Relaxed structures from a DFT study of interstitial H in amorphous In-Ga-Zn oxide (In:Ga:Zn = 3:2:1)

They can include metastable forms and reference structures, such as a clean host or a free molecule. Learned potentials proposed many of the starting structures, and made any amorphous part.

A periodic cell (Ga24HIn36O102Zn12, charge +1), relaxed in r2SCAN:
175
Lattice="13.0773 0 0 0 13.0773 0 0 0 13.0773" pbc="T T T"
In 1.563 0.649 0.003
O 7.284 1.125 0.038
In 3.25 10.815 0.001
In 1.06 3.937 0.273
O 5.324 6.759 0.482
In 10.562 9.386 0.565
O 0.896 10.485 0.582
Ga 11.779 1.311 0.673
In 8.71 12.781 0.834
In 8.965 5.158 0.928
O 12.572 8.225 0.94
O 2.919 4.839 1.038
O 3.178 8.949 1.092
O 2.779 12.448 1.206
O 1.866 2.236 1.343
O 7.632 11.108 1.382
O 13.051 0.197 1.483
O 4.897 1.475 1.471
Zn 7.666 8.472 1.513
In 6.806 2.517 1.608
Ga 1.248 8.804 1.598
O 5.382 4.068 1.827
O 11.355 2.514 2.019
O 0.259 4.662 2.07
O 10.926 10.888 2.07
O 10.457 5.874 2.153
In 12.385 6.519 2.247
O 7.843 6.595 2.15
In 3.594 2.97 2.295
O 8.521 3.611 2.343
In 12.918 11.376 2.307
O 9.505 8.672 2.444
O 6.055 9.216 2.403
Zn 4.246 12.921 2.358
In 5.934 5.949 2.512
O 1.378 7.112 2.456
O 9.154 0.637 2.566
Ga 2.63 5.783 2.624
Ga 4.296 8.649 2.629
Ga 9.726 2.334 2.837
Zn 1.286 0.883 2.944
Ga 12.6 3.398 3.114
O 4.144 6.845 3.133
O 0.785 9.715 3.173
Ga 6.786 10.854 3.178
O 5.825 12.466 3.316
Ga 9.964 10.121 3.486
O 3.151 1.042 3.588
In 9.447 6.889 3.746
O 6.774 2.193 3.787
O 2.896 4.323 3.841
O 8.546 11.141 4.014
O 0.511 2.222 4.058
O 3.676 9.563 4.099
O 0.713 12.293 4.136
O 11.778 7.179 4.209
Zn 9.2 0 4.4
O 6.299 5.136 4.429
O 11.738 4.099 4.541
Ga 6.264 0.648 4.606
Zn 12.803 8.793 4.629
Zn 2.045 10.591 4.597
O 9.573 2.175 4.668
In 7.864 3.765 4.761
O 11.146 9.912 4.902
O 6.27 10.435 5.043
Zn 1.759 3.335 5.084
O 9.255 5.353 5.19
H 10.966 11.554 5.169
O 10.982 12.554 5.15
Ga 3.28 0.504 5.322
O 8.757 8.259 5.387
Ga 4.881 9.371 5.525
In 4.749 5.771 5.593
Ga 12.816 12.759 5.608
O 7.677 0.021 5.695
O 5.698 7.696 5.685
O 4.96 1.006 5.849
In 11.82 5.705 5.798
In 11.174 2.545 5.894
O 1.046 9.482 5.92
O 2.932 11.891 5.871
Zn 7.8 10.997 6.03
O 2.932 6.444 6.104
O 2.448 1.799 6.414
Ga 7.315 7.947 6.514
O 12.672 1.264 6.563
In 10.293 9.016 6.653
O 0.869 3.79 6.786
O 0.267 6.645 6.789
Zn 2.364 8.123 6.776
O 8.038 3.318 6.891
O 3.868 9.484 7.096
O 4.912 4.329 7.207
Zn 1.722 5.421 7.25
O 9.421 10.929 7.185
O 12.677 11.76 7.18
O 11.015 4.031 7.28
O 10.778 6.988 7.253
In 7.955 1.165 7.416
In 9.354 5.325 7.398
O 10.058 1.257 7.54
Ga 0.933 2.122 7.558
In 4.209 2.201 7.563
O 7.681 6.5 7.647
Ga 0.516 10.157 7.588
Ga 3.52 11.38 7.56
O 7.148 9.376 7.693
O 11.924 9.264 8.041
In 10.878 12.468 8.018
Zn 6.615 3.705 8.083
Ga 12.561 7.445 8.249
O 6.111 1.662 8.31
O 1.252 8.507 8.423
O 5.169 11.28 8.426
O 3.684 0.211 8.536
O 1.944 11.061 8.601
O 7.685 12.691 8.914
O 2.386 5.923 8.951
O 5.34 7.22 9.043
Ga 5.604 12.976 9.023
In 10.349 2.737 9.086
In 5.414 9.309 9.11
In 8.37 10.601 9.111
O 0.913 1.375 9.245
In 4.338 5.275 9.172
O 3.612 3.214 9.273
Ga 7.005 6.565 9.362
O 9.654 4.804 9.481
O 6.487 4.755 9.672
O 9.506 8.878 9.737
O 10.402 11.408 9.726
O 12.499 6.672 9.933
Zn 11.263 9.641 9.946
In 2.101 12.781 9.934
O 12.098 3.311 10.042
O 8.494 2.451 10.095
O 11.121 0.759 10.161
In 2.066 9.235 10.173
O 6.917 9.931 10.495
Ga 12.705 1.652 10.68
O 5.842 0.167 10.804
In 1.663 5.617 10.806
O 13.012 9.524 10.826
In 7.805 0.754 10.929
In 11.377 5.093 10.861
O 7.909 6.678 10.932
O 4.072 9.115 10.859
Ga 3.326 2.68 10.972
In 8.173 4.376 11.044
O 3.925 5.663 11.29
Ga 8.976 8.104 11.305
O 2.136 11.045 11.338
O 1.838 3.626 11.439
Ga 10.55 12.403 11.371
O 0.362 12.861 11.444
O 3.016 0.874 11.524
O 1.837 7.626 11.692
O 8.629 12.083 11.785
In 12.75 7.662 11.938
O 4.793 2.827 12.048
Ga 0.182 11.011 11.984
O 10.649 7.855 12.146
O 13.059 5.516 12.236
O 9.924 4.644 12.252
In 3.946 7.561 12.257
O 11.376 10.987 12.325
In 6.966 10.693 12.414
O 12.915 2.142 12.541
In 5.054 0.718 12.608
In 5.083 4.73 12.841
O 8.403 9.065 12.838
O 10.41 0.514 12.915
O 7.239 4.315 12.938
O 5.155 11.605 12.98

A periodic cell (Ga24HIn36O102Zn12, charge +1), relaxed in HSE06:
175
Lattice="13.0773 0 0 0 13.0773 0 0 0 13.0773" pbc="T T T"
In 1.567 0.649 0.001
O 7.268 1.151 0.05
In 1.051 3.934 0.268
O 5.311 6.757 0.475
In 10.569 9.392 0.564
O 0.886 10.489 0.585
Ga 11.786 1.307 0.68
In 8.688 12.821 0.827
In 8.969 5.152 0.927
O 12.586 8.208 0.928
O 2.895 4.838 1.042
O 3.175 8.97 1.083
O 2.798 12.452 1.175
O 1.859 2.236 1.327
O 7.628 11.149 1.368
O 13.06 0.193 1.482
O 4.885 1.486 1.479
Zn 7.664 8.447 1.515
In 6.789 2.511 1.632
Ga 1.248 8.804 1.594
O 5.385 4.072 1.803
O 11.346 2.498 2.03
O 0.196 4.663 2.023
O 10.957 10.845 2.078
O 10.443 5.893 2.152
In 12.375 6.527 2.246
O 7.825 6.574 2.164
In 3.575 2.996 2.253
O 8.517 3.592 2.305
In 12.93 11.376 2.304
O 9.498 8.661 2.449
O 6.056 9.237 2.378
Zn 4.229 12.944 2.375
In 5.922 5.932 2.525
O 1.371 7.109 2.453
O 9.145 0.635 2.569
Ga 2.635 5.796 2.618
Ga 4.303 8.661 2.609
Ga 9.712 2.329 2.837
Zn 1.269 0.895 2.952
Ga 12.577 3.417 3.106
O 4.149 6.86 3.1
O 0.794 9.72 3.166
Ga 6.787 10.864 3.165
O 5.817 12.467 3.326
Ga 9.963 10.107 3.482
O 3.129 1.036 3.598
In 9.437 6.878 3.748
O 6.798 2.188 3.795
O 2.874 4.317 3.805
O 0.5 2.251 4.04
O 8.55 11.134 3.998
O 3.691 9.56 4.087
O 0.688 12.293 4.138
O 11.789 7.173 4.207
O 6.258 5.103 4.435
Zn 9.204 13.074 4.394
Ga 6.262 0.649 4.609
O 11.752 4.123 4.553
Zn 12.801 8.807 4.613
Zn 2.055 10.58 4.609
O 9.589 2.186 4.666
In 7.844 3.761 4.786
O 11.135 9.902 4.904
O 6.282 10.417 5.029
Zn 1.759 3.33 5.075
O 9.213 5.347 5.181
H 10.959 11.535 5.166
O 10.969 12.53 5.161
Ga 3.281 0.507 5.329
O 8.763 8.252 5.402
Ga 4.889 9.365 5.514
Ga 12.796 12.752 5.609
O 7.678 0.022 5.69
In 4.778 5.777 5.651
O 5.713 7.693 5.696
O 4.957 1.022 5.839
In 11.85 5.721 5.801
In 11.18 2.562 5.885
O 1.037 9.482 5.927
O 2.939 11.895 5.876
Zn 7.809 10.995 6.007
O 2.955 6.435 6.128
O 2.457 1.794 6.429
O 12.668 1.273 6.534
Ga 7.323 7.952 6.53
In 10.3 9.008 6.649
O 0.891 3.78 6.789
O 0.277 6.637 6.817
Zn 2.365 8.122 6.781
O 8.03 3.295 6.893
O 3.864 9.487 7.068
O 4.921 4.327 7.234
O 10.788 6.984 7.227
O 9.413 10.906 7.186
O 12.66 11.763 7.184
O 11.006 4.024 7.272
Zn 1.734 5.414 7.272
In 7.952 1.148 7.411
In 9.368 5.326 7.386
Ga 0.929 2.11 7.548
O 10.05 1.234 7.561
In 4.207 2.188 7.582
O 7.705 6.501 7.647
Ga 0.512 10.161 7.591
Ga 3.51 11.361 7.562
O 7.139 9.368 7.716
O 11.922 9.263 8.041
In 10.85 12.438 7.998
Zn 6.618 3.675 8.108
O 6.112 1.643 8.293
Ga 12.566 7.455 8.257
O 1.252 8.517 8.435
O 3.688 0.208 8.543
O 5.131 11.259 8.472
O 1.932 11.072 8.599
O 7.662 12.68 8.908
O 2.4 5.892 8.978
O 5.359 7.216 9.044
Ga 5.597 12.961 9.032
In 10.342 2.722 9.087
In 5.427 9.301 9.142
In 8.363 10.598 9.112
O 0.907 1.364 9.238
In 4.355 5.27 9.185
O 3.657 3.207 9.296
Ga 7.02 6.559 9.354
O 9.665 4.788 9.464
O 6.507 4.758 9.678
O 10.384 11.424 9.72
O 9.5 8.901 9.753
O 12.449 6.697 9.934
In 2.106 12.782 9.937
O 12.085 3.295 10.033
Zn 11.26 9.66 9.957
O 8.506 2.456 10.119
O 11.118 0.761 10.195
In 2.059 9.231 10.186
O 6.919 9.955 10.509
Ga 12.702 1.643 10.679
O 5.832 0.23 10.798
In 11.392 5.08 10.836
In 1.703 5.608 10.833
O 4.061 9.083 10.846
O 13.016 9.521 10.84
In 7.788 0.77 10.921
O 7.931 6.692 10.912
Ga 3.338 2.679 10.989
In 8.204 4.397 11.036
O 3.947 5.66 11.294
Ga 8.982 8.117 11.313
O 2.148 11.034 11.336
Ga 10.541 12.413 11.377
O 0.387 12.853 11.449
O 3.017 0.876 11.526
O 1.852 3.625 11.452
O 1.841 7.615 11.689
O 8.617 12.122 11.785
In 12.748 7.651 11.928
Ga 0.182 11.011 11.989
O 4.783 2.833 12.084
O 10.658 7.898 12.15
O 9.938 4.701 12.241
O 13.074 5.51 12.195
In 3.947 7.554 12.252
O 11.372 10.99 12.309
In 6.983 10.704 12.423
O 12.912 2.133 12.538
In 5.053 0.722 12.618
In 5.132 4.74 12.821
O 8.399 9.07 12.847
O 10.415 0.499 12.944
O 7.261 4.357 12.908
O 5.16 11.608 12.935
In 3.263 10.824 13.066

A periodic cell (Ga24HIn36O102Zn12, charge -1), relaxed in r2SCAN:
175
Lattice="13.0773 0 0 0 13.0773 0 0 0 13.0773" pbc="T T T"
In 1.667 0.571 0.007
O 7.332 1.142 0.001
In 1.104 3.882 0.27
O 5.357 6.701 0.519
In 10.593 9.392 0.59
O 0.896 10.44 0.573
Ga 11.854 1.281 0.687
In 8.964 5.209 0.933
O 12.574 8.182 0.948
In 8.768 12.787 0.868
O 2.939 4.832 1.017
O 3.207 8.914 1.089
O 2.879 12.307 1.116
O 1.961 2.183 1.304
O 4.936 1.424 1.404
O 7.692 11.103 1.417
O 0.064 0.17 1.483
In 6.847 2.453 1.645
Zn 7.702 8.513 1.567
Ga 1.264 8.786 1.581
O 5.412 4.03 1.789
O 0.253 4.589 2.045
O 11.376 2.427 2.063
O 10.942 10.933 2.072
O 8.526 3.619 2.236
O 10.469 5.899 2.154
In 12.419 6.46 2.25
O 7.858 6.632 2.184
In 3.658 2.912 2.307
In 12.949 11.348 2.316
Zn 4.309 12.85 2.285
O 1.409 7.068 2.41
O 6.079 9.248 2.437
In 5.961 5.915 2.501
O 9.552 8.706 2.47
O 8.907 0.759 2.581
Ga 2.683 5.762 2.611
Ga 4.326 8.654 2.637
Ga 9.715 2.376 2.852
Zn 1.344 0.808 2.982
Ga 12.645 3.32 3.13
O 4.174 6.846 3.129
O 0.808 9.667 3.164
Ga 6.858 10.879 3.229
O 5.88 12.481 3.306
Ga 10.024 10.164 3.53
O 3.229 0.953 3.568
O 6.62 2.32 3.788
O 2.967 4.309 3.824
In 9.494 6.926 3.765
O 0.674 2.227 4.03
O 8.601 11.172 4.024
O 3.682 9.589 4.076
O 0.718 12.238 4.148
O 11.845 7.087 4.217
O 6.318 5.177 4.439
Zn 9.305 13.021 4.368
Ga 6.318 0.71 4.558
O 9.429 2.427 4.639
O 11.792 3.985 4.562
Zn 12.832 8.726 4.616
Zn 2.031 10.608 4.601
O 11.116 0.315 4.799
In 7.843 3.803 4.835
O 11.223 9.847 4.872
Zn 1.837 3.344 5.108
O 6.306 10.461 5.083
O 9.282 5.405 5.184
Ga 3.357 0.487 5.337
O 8.762 8.287 5.404
Ga 4.886 9.406 5.498
Ga 12.658 12.767 5.527
O 7.766 0.15 5.593
In 4.775 5.796 5.614
O 5.698 7.729 5.651
In 11.135 2.329 5.822
In 11.838 5.596 5.809
O 5.042 0.981 5.864
O 1.045 9.468 5.917
O 2.995 11.87 5.865
O 2.946 6.459 6.099
Zn 7.592 11.237 6.268
O 2.543 1.819 6.396
Ga 7.305 7.993 6.502
In 10.31 9.091 6.618
O 12.765 1.219 6.66
O 0.957 3.79 6.81
O 0.274 6.607 6.798
Zn 2.362 8.134 6.771
O 8.078 3.36 6.959
O 3.862 9.497 7.044
O 12.448 11.673 7.027
O 10.992 3.949 7.191
O 4.959 4.354 7.218
O 10.8 6.995 7.216
O 9.405 10.956 7.198
Zn 1.761 5.435 7.269
In 9.357 5.348 7.356
In 7.919 1.035 7.484
O 10.036 1.24 7.53
Ga 0.434 10.173 7.545
Ga 1.013 2.104 7.557
In 4.317 2.2 7.552
O 7.652 6.511 7.609
Ga 3.4 11.28 7.581
O 7.035 9.306 7.781
O 11.921 9.236 8.062
O 7.031 12.146 8.079
Zn 6.671 3.679 8.164
Ga 12.52 7.413 8.221
In 10.899 12.512 8.162
O 3.741 0.238 8.447
O 6.189 1.711 8.416
O 1.287 8.535 8.42
O 1.752 11.167 8.509
In 10.318 2.813 8.983
O 2.421 5.941 8.972
Ga 5.514 12.789 9.004
O 5.289 7.232 9.116
In 8.348 10.539 9.052
O 4.555 11.112 9.052
O 3.623 3.207 9.245
In 4.359 5.251 9.192
O 1.014 1.4 9.286
Ga 6.993 6.611 9.316
In 5.399 9.279 9.289
H 8.652 0.252 9.374
O 9.723 4.921 9.434
O 6.489 4.81 9.685
O 9.5 8.815 9.682
O 10.338 11.329 9.774
O 12.539 6.655 9.917
In 2.157 12.759 9.905
O 12.06 3.25 10.031
Zn 11.251 9.588 9.969
O 11.242 0.624 10.139
O 8.624 2.642 10.247
In 2.068 9.176 10.202
O 6.984 9.92 10.538
O 6.023 0.101 10.72
Ga 12.749 1.622 10.675
In 11.421 5.068 10.826
In 1.678 5.576 10.806
O 13.016 9.495 10.838
Ga 3.357 2.644 10.938
O 7.867 6.75 10.907
In 7.924 0.876 10.97
In 8.232 4.535 11.038
O 4.052 9.114 11.157
O 3.923 5.626 11.321
Ga 8.975 8.136 11.295
O 2.139 11.014 11.276
O 1.869 3.58 11.425
Ga 10.553 12.362 11.39
O 3.11 0.825 11.484
O 0.439 12.852 11.479
O 1.819 7.578 11.708
In 12.747 7.628 11.946
O 8.67 12.089 11.864
O 4.859 2.797 11.969
Ga 0.212 10.995 11.984
O 10.673 7.939 12.1
O 9.964 4.84 12.248
O 0.009 5.471 12.22
O 11.415 10.987 12.348
In 3.88 7.461 12.407
In 7.062 10.716 12.44
In 5.157 0.698 12.517
O 12.948 2.133 12.54
In 5.148 4.683 12.811
O 10.464 0.513 12.933
O 7.273 4.407 12.897
O 8.437 9.055 12.866
In 3.403 10.705 12.911
O 5.251 11.617 12.939

A periodic cell (Ga24HIn36O102Zn12, charge -1), relaxed in HSE06:
175
Lattice="13.0773 0 0 0 13.0773 0 0 0 13.0773" pbc="T T T"
In 1.675 0.55 0.007
O 7.313 1.166 0.007
In 1.084 3.866 0.262
O 5.338 6.693 0.526
In 10.602 9.385 0.593
O 0.879 10.436 0.582
Ga 11.86 1.267 0.693
In 8.972 5.202 0.924
O 12.586 8.158 0.939
In 8.738 12.827 0.857
O 2.91 4.812 1.027
O 3.21 8.925 1.076
O 2.907 12.297 1.082
O 1.948 2.171 1.278
O 4.919 1.433 1.408
O 7.688 11.14 1.401
O 0.072 0.154 1.482
Zn 7.697 8.482 1.565
Ga 1.264 8.78 1.579
In 6.822 2.446 1.664
O 5.411 4.03 1.77
O 0.189 4.582 1.998
O 11.374 2.401 2.076
O 8.536 3.573 2.15
O 10.974 10.877 2.081
O 10.457 5.911 2.151
O 7.842 6.604 2.191
In 3.626 2.937 2.257
In 12.412 6.46 2.25
In 12.957 11.339 2.32
Zn 4.294 12.868 2.302
O 1.405 7.059 2.405
O 6.084 9.262 2.42
In 5.948 5.897 2.513
O 9.542 8.688 2.47
O 8.926 0.736 2.592
Ga 2.687 5.768 2.607
Ga 4.333 8.661 2.619
Ga 9.702 2.363 2.843
Zn 1.323 0.805 2.994
Ga 12.625 3.33 3.123
O 4.177 6.855 3.103
O 0.819 9.665 3.161
Ga 6.863 10.887 3.22
O 5.881 12.486 3.314
Ga 10.021 10.138 3.525
O 3.206 0.94 3.572
O 6.663 2.313 3.792
O 2.947 4.298 3.792
In 9.487 6.915 3.76
O 0.672 2.249 4.005
O 8.607 11.157 4.005
O 3.696 9.591 4.061
O 11.859 7.075 4.215
O 0.684 12.232 4.158
O 6.28 5.144 4.446
Zn 9.303 12.996 4.368
Ga 6.324 0.711 4.564
O 9.443 2.478 4.624
O 11.822 4.001 4.581
Zn 12.833 8.733 4.607
Zn 2.037 10.602 4.615
O 11.095 0.328 4.833
In 7.833 3.804 4.864
O 11.214 9.83 4.871
Zn 1.836 3.335 5.104
O 6.315 10.455 5.078
O 9.241 5.417 5.175
Ga 3.36 0.492 5.339
O 8.772 8.283 5.414
Ga 4.892 9.406 5.484
Ga 12.637 12.773 5.541
O 7.767 0.15 5.603
In 4.8 5.809 5.664
O 5.712 7.732 5.654
O 5.039 1.004 5.85
In 11.129 2.341 5.818
In 11.867 5.607 5.815
O 1.034 9.475 5.929
O 3.006 11.877 5.864
O 2.968 6.46 6.123
Zn 7.578 11.236 6.285
O 2.555 1.812 6.414
Ga 7.315 8.003 6.505
O 12.771 1.242 6.636
In 10.313 9.097 6.614
O 0.991 3.787 6.82
O 0.279 6.603 6.827
Zn 2.361 8.142 6.78
O 8.091 3.373 6.967
O 3.854 9.504 7.012
O 12.428 11.692 7.051
O 10.985 3.962 7.175
O 4.957 4.36 7.24
O 10.809 7.002 7.193
O 9.398 10.939 7.205
Zn 1.773 5.439 7.292
In 9.365 5.369 7.335
In 7.922 1.022 7.49
O 10.037 1.243 7.547
Ga 1.014 2.1 7.555
In 4.317 2.184 7.573
O 7.663 6.52 7.605
Ga 0.43 10.187 7.553
Ga 3.395 11.27 7.577
O 7.034 9.297 7.798
O 11.921 9.24 8.063
O 7.037 12.146 8.094
Zn 6.669 3.676 8.163
Ga 12.509 7.423 8.226
In 10.885 12.516 8.189
O 6.202 1.718 8.389
O 1.293 8.557 8.437
O 3.754 0.226 8.464
O 1.747 11.2 8.493
In 10.287 2.842 8.958
O 2.432 5.917 9.004
O 4.566 11.09 9.031
Ga 5.514 12.764 9.016
O 5.297 7.236 9.121
In 8.351 10.52 9.052
In 4.373 5.247 9.207
O 1.006 1.395 9.286
O 3.661 3.2 9.267
Ga 6.999 6.613 9.305
In 5.412 9.275 9.318
H 8.654 0.288 9.37
O 9.723 4.927 9.409
O 6.502 4.819 9.681
O 9.499 8.819 9.701
O 10.305 11.328 9.776
O 12.489 6.679 9.918
In 2.151 12.758 9.909
O 12.019 3.227 10.024
Zn 11.249 9.597 9.98
O 11.262 0.576 10.155
In 2.057 9.155 10.227
O 8.65 2.658 10.282
O 6.983 9.949 10.541
O 6.011 0.156 10.71
Ga 12.735 1.614 10.67
In 11.429 5.057 10.802
In 1.718 5.565 10.838
O 7.874 6.766 10.888
O 13.019 9.484 10.857
In 7.908 0.902 10.963
Ga 3.365 2.638 10.953
In 8.252 4.563 11.025
O 4.047 9.094 11.156
O 3.942 5.627 11.332
Ga 8.986 8.133 11.307
O 2.148 10.995 11.269
O 1.881 3.576 11.437
Ga 10.54 12.355 11.401
O 3.11 0.821 11.483
O 0.463 12.833 11.494
O 1.822 7.563 11.716
In 12.742 7.609 11.94
O 8.652 12.13 11.859
O 4.85 2.799 12.001
Ga 0.21 10.986 11.995
O 10.68 7.961 12.113
O 9.972 4.906 12.226
O 0.019 5.459 12.178
O 11.406 10.975 12.336
In 3.885 7.458 12.411
In 7.085 10.724 12.443
In 5.154 0.698 12.524
O 12.93 2.121 12.529
In 5.188 4.691 12.795
O 7.288 4.464 12.862
O 8.433 9.055 12.87
In 3.427 10.704 12.886
O 5.263 11.616 12.885
O 10.468 0.489 12.957

A periodic cell (Ga24HIn36O102Zn12, charge +1), relaxed in r2SCAN:
175
Lattice="13.0773 0 0 0 13.0773 0 0 0 13.0773" pbc="T T T"
In 1.59 0.598 0.041
O 7.274 1.109 0.001
In 1.071 3.919 0.293
O 5.311 6.726 0.457
In 10.565 9.35 0.562
O 0.898 10.442 0.567
Ga 11.786 1.269 0.713
In 8.712 12.778 0.815
In 8.926 5.137 0.898
O 12.556 8.194 0.935
O 2.919 4.806 1.03
O 3.177 8.908 1.061
O 2.791 12.374 1.224
O 7.642 11.103 1.339
O 4.878 1.422 1.448
O 1.882 2.201 1.351
O 13.071 0.162 1.496
Zn 7.682 8.458 1.497
Ga 1.248 8.76 1.575
In 6.796 2.389 1.693
O 5.404 4.015 1.782
O 11.311 2.409 2.084
O 0.223 4.575 2.094
O 10.439 5.845 2.106
O 7.829 6.589 2.129
O 10.909 10.894 2.051
In 12.378 6.449 2.223
In 3.613 2.939 2.292
O 8.458 3.596 2.286
O 6.049 9.22 2.34
In 12.911 11.327 2.305
O 1.368 7.055 2.409
O 9.522 8.658 2.436
Zn 4.247 12.88 2.368
In 5.929 5.908 2.471
O 8.876 0.721 2.556
Ga 2.649 5.761 2.613
Ga 4.301 8.632 2.597
Ga 9.658 2.346 2.874
Zn 1.281 0.825 2.985
Ga 12.582 3.302 3.147
O 4.152 6.831 3.105
O 0.785 9.656 3.147
Ga 6.789 10.848 3.123
O 5.859 12.471 3.29
Ga 9.998 10.107 3.5
O 3.156 0.999 3.597
In 9.454 6.845 3.716
O 6.585 2.225 3.844
O 2.922 4.305 3.827
O 8.549 11.115 3.99
O 0.548 2.177 4.105
O 3.642 9.531 4.06
O 0.668 12.224 4.136
O 11.805 7.041 4.221
Zn 9.213 13.009 4.341
O 6.266 5.145 4.405
O 11.648 3.937 4.548
Ga 6.261 0.619 4.632
Zn 12.83 8.681 4.579
Zn 2.009 10.576 4.577
O 9.34 2.296 4.672
In 7.783 3.766 4.784
O 11.01 0.207 4.946
O 11.208 9.824 4.854
O 6.213 10.407 4.962
Zn 1.797 3.323 5.068
O 9.184 5.351 5.158
Ga 3.269 0.474 5.335
O 8.753 8.235 5.336
Ga 4.835 9.353 5.49
Ga 12.619 12.687 5.517
In 4.764 5.773 5.604
O 5.693 7.705 5.7
O 7.69 13.054 5.699
In 11.069 2.28 5.833
In 11.889 5.515 5.82
O 4.956 0.902 5.901
O 1.042 9.428 5.886
O 2.908 11.86 5.859
Zn 7.685 10.96 5.992
O 2.942 6.433 6.084
O 2.47 1.809 6.413
Ga 7.325 7.978 6.492
In 10.383 8.831 6.528
H 10.1 11.367 6.712
O 12.685 1.142 6.774
O 0.871 3.792 6.759
O 0.286 6.592 6.766
Zn 2.366 8.108 6.751
O 8.026 3.315 6.934
O 9.403 10.76 7.007
O 3.848 9.478 7.074
O 12.51 11.646 7.073
O 10.971 3.912 7.185
O 4.921 4.316 7.214
Zn 1.761 5.403 7.239
O 10.817 6.869 7.228
In 9.329 5.281 7.315
In 8.011 1.137 7.415
Ga 0.48 10.121 7.526
Ga 0.966 2.136 7.55
In 4.231 2.18 7.561
O 7.717 6.547 7.626
O 7.193 9.46 7.636
Ga 3.474 11.359 7.551
O 10.091 1.245 7.659
O 11.92 9.179 7.994
Zn 6.612 3.659 8.13
Ga 12.595 7.391 8.229
O 6.134 1.633 8.309
O 1.259 8.492 8.393
O 5.119 11.263 8.43
In 11.582 12.993 8.407
O 3.66 0.205 8.552
O 1.861 11.083 8.56
O 2.384 5.908 8.95
O 7.671 12.659 8.873
In 10.359 2.864 9.044
O 5.35 7.227 9.004
Ga 5.596 12.953 9.003
In 5.454 9.313 9.099
In 8.447 10.689 9.11
In 4.337 5.269 9.169
O 0.836 1.332 9.251
O 3.579 3.196 9.256
Ga 7.016 6.573 9.323
O 9.654 4.869 9.443
O 10.562 11.562 9.611
O 6.478 4.776 9.667
O 9.558 9.014 9.75
O 12.548 6.658 9.93
Zn 11.329 9.741 9.86
O 12.121 3.438 10.017
In 2.109 12.758 9.968
O 8.522 2.469 10.078
In 2.086 9.21 10.138
O 11.249 0.877 10.286
O 6.965 9.937 10.459
O 5.861 0.146 10.779
Ga 12.797 1.881 10.753
In 1.626 5.582 10.79
O 4.094 9.076 10.835
O 13.04 9.527 10.79
In 7.807 0.779 10.91
In 11.348 5.182 10.89
O 7.945 6.726 10.869
Ga 3.31 2.668 10.963
In 8.185 4.405 11.006
O 3.888 5.609 11.281
Ga 9.002 8.149 11.264
O 2.182 11.006 11.312
O 1.757 3.547 11.399
Ga 10.587 12.39 11.381
O 3.018 0.861 11.534
O 0.399 12.821 11.5
O 1.84 7.612 11.661
O 8.667 12.09 11.707
In 12.768 7.683 11.926
O 4.787 2.805 12.015
Ga 0.202 10.986 11.983
O 10.659 7.81 12.109
O 9.925 4.615 12.237
In 3.934 7.523 12.237
O 13.073 5.521 12.261
O 11.378 10.935 12.289
In 6.983 10.687 12.379
In 5.064 0.699 12.58
O 12.902 2.164 12.608
In 5.109 4.697 12.81
O 8.429 9.068 12.82
O 10.432 0.463 12.941
O 7.234 4.383 12.854
O 5.168 11.585 12.943
In 3.277 10.773 13.061
